Relaxed structures from a DFT study of these cases:
- the etch step (*Si)2(*SiH)SiH + H2O2(g) → (*Si)2(*SiH)Si(OH) + H2O(g) (H2O2 replacing H) on Si(100)-(2×1), with one H on each dimer atom
- the etch step H2O2(g) → H2O (near the surface, with no covalent bond to it) + O (on the site's own Si and its neighbour Si), with the surface's Si-Si parted (the first reaction of H2O2 near the Si-H end group's bond of (*Si)2(*SiH)SiH) on Si(100)-(2×1), with one H on each dimer atom

They can include metastable forms and reference structures, such as a clean host or a free molecule. Learned potentials proposed many of the starting structures, and made any amorphous part.

A slab (H24OSi56), relaxed in r2SCAN+rVV10 with the first 32 atoms held:
81
Lattice="10.8715 0 0 0 10.8715 0 0 0 25" pbc="T T F"
H 0.806 0.806 6.005
H 6.239 0.804 6
H 1.912 1.912 6.005
H 7.35 1.914 6
H 3.524 3.524 6.005
H 8.957 3.522 6
H 4.63 4.63 6.005
H 10.068 4.632 6
H 0.804 6.239 6
H 6.242 6.242 6.005
H 7.348 7.348 6.005
H 1.914 7.35 6
H 3.522 8.957 6
H 8.959 8.959 6.005
H 4.632 10.068 6
H 10.066 10.066 6.005
Si 0 0 6.928
Si 5.436 0 6.928
Si 2.718 2.718 6.928
Si 8.154 2.718 6.928
Si 0 5.436 6.928
Si 5.436 5.436 6.928
Si 2.718 8.154 6.928
Si 8.154 8.154 6.928
Si 4.077 1.359 8.287
Si 9.513 1.359 8.287
Si 1.359 4.077 8.287
Si 6.795 4.077 8.287
Si 4.077 6.795 8.287
Si 9.513 6.795 8.287
Si 1.359 9.513 8.287
Si 6.795 9.513 8.287
Si 8.131 0.023 9.643
Si 5.46 2.693 9.643
Si 10.848 2.742 9.644
Si 8.175 5.413 9.643
Si 2.695 5.459 9.643
Si 0.023 8.13 9.643
Si 5.412 8.177 9.643
Si 2.74 10.851 9.644
Si 1.361 1.364 10.921
Si 4.077 4.075 10.915
Si 6.792 6.793 10.919
Si 9.513 9.512 10.916
Si 6.796 1.358 11.085
Si 9.511 4.077 11.082
Si 1.358 6.793 11.083
Si 4.077 9.515 11.081
Si 0.001 0.001 12.231
Si 2.723 2.721 12.24
Si 5.437 5.426 12.234
Si 8.154 8.152 12.232
Si 8.157 2.716 12.485
Si 0 5.432 12.484
Si 2.718 8.156 12.479
Si 5.437 10.87 12.485
Si 9.594 1.282 13.726
Si 4.006 1.433 13.728
Si 1.438 4.007 13.732
Si 6.719 4.145 13.729
Si 4.151 6.718 13.718
Si 9.436 6.868 13.723
Si 6.874 9.436 13.725
Si 1.284 9.59 13.722
Si 2.213 0.507 14.943
Si 0.511 2.212 14.946
Si 4.93 3.22 14.948
Si 7.647 5.938 14.943
Si 5.945 7.642 14.937
Si 10.367 8.658 14.939
Si 8.665 10.363 14.943
Si 3.228 4.935 14.963
H 2.589 0.124 16.337
H 0.129 2.582 16.34
H 5.305 2.849 16.345
H 8.023 5.566 16.34
H 5.562 8.018 16.332
H 10.749 8.278 16.333
H 8.288 10.737 16.339
O 2.83 5.312 16.529
H 2.805 6.24 16.768

A slab (H26O2Si56), relaxed in r2SCAN+rVV10 with the first 32 atoms held:
84
Lattice="10.8715 0 0 0 10.8715 0 0 0 25" pbc="T T F"
H 0.806 0.806 6.005
H 6.239 0.804 6
H 1.912 1.912 6.005
H 7.35 1.914 6
H 3.524 3.524 6.005
H 8.957 3.522 6
H 4.63 4.63 6.005
H 10.068 4.632 6
H 0.804 6.239 6
H 6.242 6.242 6.005
H 7.348 7.348 6.005
H 1.914 7.35 6
H 3.522 8.957 6
H 8.959 8.959 6.005
H 4.632 10.068 6
H 10.066 10.066 6.005
Si 0 0 6.928
Si 5.436 0 6.928
Si 2.718 2.718 6.928
Si 8.154 2.718 6.928
Si 0 5.436 6.928
Si 5.436 5.436 6.928
Si 2.718 8.154 6.928
Si 8.154 8.154 6.928
Si 4.077 1.359 8.287
Si 9.513 1.359 8.287
Si 1.359 4.077 8.287
Si 6.795 4.077 8.287
Si 4.077 6.795 8.287
Si 9.513 6.795 8.287
Si 1.359 9.513 8.287
Si 6.795 9.513 8.287
Si 8.131 0.023 9.642
Si 5.458 2.696 9.643
Si 10.849 2.741 9.644
Si 8.178 5.413 9.643
Si 2.694 5.458 9.643
Si 0.024 8.128 9.643
Si 5.412 8.177 9.643
Si 2.741 10.849 9.644
Si 1.361 1.362 10.919
Si 4.073 4.075 10.919
Si 6.795 6.795 10.916
Si 9.513 9.511 10.915
Si 6.795 1.36 11.081
Si 9.517 4.081 11.085
Si 1.357 6.79 11.085
Si 4.075 9.512 11.083
Si 2.711 2.725 12.242
Si 5.434 5.436 12.23
Si 8.152 8.156 12.232
Si 0.002 10.869 12.228
Si 5.434 0.003 12.48
Si 8.157 2.721 12.479
Si 0.003 5.434 12.497
Si 2.716 8.149 12.483
Si 9.587 1.28 13.715
Si 4.002 1.437 13.72
Si 6.716 4.148 13.719
Si 4.149 6.713 13.723
Si 9.44 6.881 13.726
Si 6.869 9.442 13.72
Si 1.28 9.583 13.721
Si 1.438 4.007 13.75
Si 2.219 0.494 14.936
Si 0.517 2.191 14.927
Si 4.93 3.225 14.944
Si 7.628 5.956 14.92
Si 5.93 7.659 14.937
Si 8.657 10.37 14.938
Si 3.232 4.93 14.962
Si 10.36 8.671 14.951
H 2.589 0.122 16.334
H 0.123 2.496 16.342
H 5.321 2.839 16.333
O 10.87 5.398 16.305
H 7.993 5.584 16.329
H 5.563 8.027 16.336
H 8.277 10.757 16.33
H 2.879 5.31 16.358
H 10.729 8.315 16.351
H 9.931 5.574 16.479
H 0.478 3.928 17.378
O 0.422 4.875 17.588

A slab (H26O2Si56), relaxed in r2SCAN+rVV10 with the first 32 atoms held:
84
Lattice="10.8715 0 0 0 10.8715 0 0 0 25" pbc="T T F"
H 0.806 0.806 6.005
H 6.239 0.804 6
H 1.912 1.912 6.005
H 7.35 1.914 6
H 3.524 3.524 6.005
H 8.957 3.522 6
H 4.63 4.63 6.005
H 10.068 4.632 6
H 0.804 6.239 6
H 6.242 6.242 6.005
H 7.348 7.348 6.005
H 1.914 7.35 6
H 3.522 8.957 6
H 8.959 8.959 6.005
H 4.632 10.068 6
H 10.066 10.066 6.005
Si 0 0 6.928
Si 5.436 0 6.928
Si 2.718 2.718 6.928
Si 8.154 2.718 6.928
Si 0 5.436 6.928
Si 5.436 5.436 6.928
Si 2.718 8.154 6.928
Si 8.154 8.154 6.928
Si 4.077 1.359 8.287
Si 9.513 1.359 8.287
Si 1.359 4.077 8.287
Si 6.795 4.077 8.287
Si 4.077 6.795 8.287
Si 9.513 6.795 8.287
Si 1.359 9.513 8.287
Si 6.795 9.513 8.287
Si 8.129 0.023 9.643
Si 5.458 2.694 9.644
Si 10.85 2.741 9.643
Si 8.178 5.412 9.643
Si 2.695 5.458 9.644
Si 0.023 8.13 9.643
Si 5.412 8.178 9.643
Si 2.741 10.85 9.643
Si 1.36 1.36 10.919
Si 4.076 4.075 10.919
Si 6.796 6.796 10.914
Si 9.512 9.512 10.915
Si 6.793 1.359 11.085
Si 9.514 4.077 11.084
Si 1.359 6.793 11.084
Si 4.077 9.515 11.084
Si 2.719 2.716 12.24
Si 5.437 5.438 12.226
Si 8.154 8.154 12.231
Si 0 10.87 12.229
Si 5.435 0.001 12.489
Si 8.155 2.717 12.482
Si 0.001 5.434 12.488
Si 2.716 8.156 12.481
Si 9.589 1.28 13.721
Si 3.993 1.429 13.737
Si 1.435 3.997 13.734
Si 6.721 4.157 13.717
Si 4.156 6.723 13.716
Si 9.436 6.873 13.724
Si 6.873 9.436 13.726
Si 1.283 9.592 13.722
Si 0.506 2.199 14.945
Si 4.928 3.232 14.929
Si 3.229 4.939 14.94
Si 7.645 5.945 14.942
Si 5.942 7.647 14.943
Si 10.367 8.661 14.941
Si 8.663 10.364 14.945
Si 2.208 0.496 14.964
H 2.581 0.086 16.345
H 0.095 2.583 16.33
H 5.346 2.861 16.32
H 2.869 5.344 16.333
H 8.021 5.561 16.335
H 5.56 8.022 16.337
H 10.746 8.282 16.335
H 8.285 10.744 16.338
O 2.538 2.729 17.502
H 1.915 3.469 17.497
H 4.287 3.353 17.803
O 3.544 3.239 18.416

A slab (H26O2Si56), relaxed in r2SCAN+rVV10 with the first 32 atoms held:
84
Lattice="10.8715 0 0 0 10.8715 0 0 0 25" pbc="T T F"
H 0.806 0.806 6.005
H 6.239 0.804 6
H 1.912 1.912 6.005
H 7.35 1.914 6
H 3.524 3.524 6.005
H 8.957 3.522 6
H 4.63 4.63 6.005
H 10.068 4.632 6
H 0.804 6.239 6
H 6.242 6.242 6.005
H 7.348 7.348 6.005
H 1.914 7.35 6
H 3.522 8.957 6
H 8.959 8.959 6.005
H 4.632 10.068 6
H 10.066 10.066 6.005
Si 0 0 6.928
Si 5.436 0 6.928
Si 2.718 2.718 6.928
Si 8.154 2.718 6.928
Si 0 5.436 6.928
Si 5.436 5.436 6.928
Si 2.718 8.154 6.928
Si 8.154 8.154 6.928
Si 4.077 1.359 8.287
Si 9.513 1.359 8.287
Si 1.359 4.077 8.287
Si 6.795 4.077 8.287
Si 4.077 6.795 8.287
Si 9.513 6.795 8.287
Si 1.359 9.513 8.287
Si 6.795 9.513 8.287
Si 8.13 0.025 9.642
Si 5.459 2.696 9.643
Si 10.847 2.741 9.644
Si 8.176 5.412 9.644
Si 2.696 5.459 9.643
Si 0.025 8.13 9.642
Si 5.413 8.176 9.644
Si 2.741 10.847 9.643
Si 1.359 1.359 10.915
Si 4.078 4.078 10.919
Si 6.792 6.792 10.92
Si 9.514 9.515 10.912
Si 6.795 1.361 11.084
Si 9.51 4.076 11.085
Si 1.361 6.794 11.083
Si 4.077 9.511 11.085
Si 0.001 0 12.23
Si 2.717 2.718 12.23
Si 5.437 5.432 12.242
Si 8.155 8.156 12.225
Si 5.433 0.004 12.482
Si 8.15 2.72 12.49
Si 0.002 5.434 12.481
Si 2.72 8.151 12.487
Si 9.592 1.284 13.723
Si 4.002 1.443 13.724
Si 1.44 4.004 13.723
Si 6.713 4.149 13.743
Si 4.148 6.71 13.734
Si 9.438 6.874 13.715
Si 6.877 9.444 13.715
Si 1.283 9.59 13.723
Si 2.212 0.509 14.938
Si 0.51 2.213 14.94
Si 7.658 5.944 14.942
Si 5.954 7.648 14.924
Si 10.365 8.66 14.939
Si 8.665 10.365 14.941
Si 4.922 3.221 14.967
Si 3.22 4.923 14.963
H 2.588 0.126 16.333
H 0.13 2.587 16.335
H 5.296 2.801 16.346
H 2.804 5.309 16.34
H 8.06 5.592 16.334
H 5.585 8.053 16.321
H 10.739 8.28 16.334
H 8.282 10.74 16.335
O 5.531 5.406 17.431
H 5.44 6.366 17.518
O 4.553 4.949 18.404
H 5.14 4.525 19.043

A slab (H26O2Si56), relaxed in r2SCAN+rVV10 with the first 32 atoms held:
84
Lattice="10.8715 0 0 0 10.8715 0 0 0 25" pbc="T T F"
H 0.806 0.806 6.005
H 6.239 0.804 6
H 1.912 1.912 6.005
H 7.35 1.914 6
H 3.524 3.524 6.005
H 8.957 3.522 6
H 4.63 4.63 6.005
H 10.068 4.632 6
H 0.804 6.239 6
H 6.242 6.242 6.005
H 7.348 7.348 6.005
H 1.914 7.35 6
H 3.522 8.957 6
H 8.959 8.959 6.005
H 4.632 10.068 6
H 10.066 10.066 6.005
Si 0 0 6.928
Si 5.436 0 6.928
Si 2.718 2.718 6.928
Si 8.154 2.718 6.928
Si 0 5.436 6.928
Si 5.436 5.436 6.928
Si 2.718 8.154 6.928
Si 8.154 8.154 6.928
Si 4.077 1.359 8.287
Si 9.513 1.359 8.287
Si 1.359 4.077 8.287
Si 6.795 4.077 8.287
Si 4.077 6.795 8.287
Si 9.513 6.795 8.287
Si 1.359 9.513 8.287
Si 6.795 9.513 8.287
Si 8.13 0.025 9.643
Si 5.459 2.696 9.644
Si 10.846 2.741 9.642
Si 8.176 5.412 9.644
Si 2.697 5.459 9.644
Si 0.025 8.13 9.643
Si 5.413 8.175 9.644
Si 2.742 10.847 9.643
Si 1.357 1.358 10.913
Si 4.08 4.079 10.92
Si 6.793 6.792 10.92
Si 9.514 9.514 10.913
Si 6.796 1.362 11.085
Si 9.51 4.076 11.084
Si 1.362 6.794 11.084
Si 4.077 9.51 11.083
Si 0.001 -0.001 12.231
Si 2.716 2.716 12.225
Si 5.44 5.433 12.245
Si 8.156 8.154 12.226
Si 5.436 0 12.479
Si 8.152 2.721 12.492
Si -0.001 5.437 12.48
Si 2.72 8.152 12.489
Si 9.59 1.281 13.724
Si 3.999 1.436 13.715
Si 1.431 3.996 13.716
Si 6.72 4.154 13.747
Si 4.155 6.717 13.737
Si 9.435 6.872 13.718
Si 6.875 9.439 13.716
Si 1.282 9.589 13.725
Si 2.213 0.508 14.939
Si 0.508 2.209 14.942
Si 3.222 4.915 14.936
Si 5.959 7.647 14.935
Si 10.364 8.658 14.939
Si 8.662 10.363 14.941
Si 4.927 3.211 14.95
Si 7.662 5.944 14.959
H 2.595 0.133 16.333
H 0.134 2.59 16.336
H 5.281 2.799 16.337
H 2.81 5.288 16.327
H 8.073 5.589 16.345
H 5.58 8.08 16.321
H 10.74 8.277 16.333
H 8.28 10.741 16.335
O 5.497 5.355 17.396
H 4.571 5.327 17.679
H 6.147 7.066 17.838
O 6.06 6.262 18.376
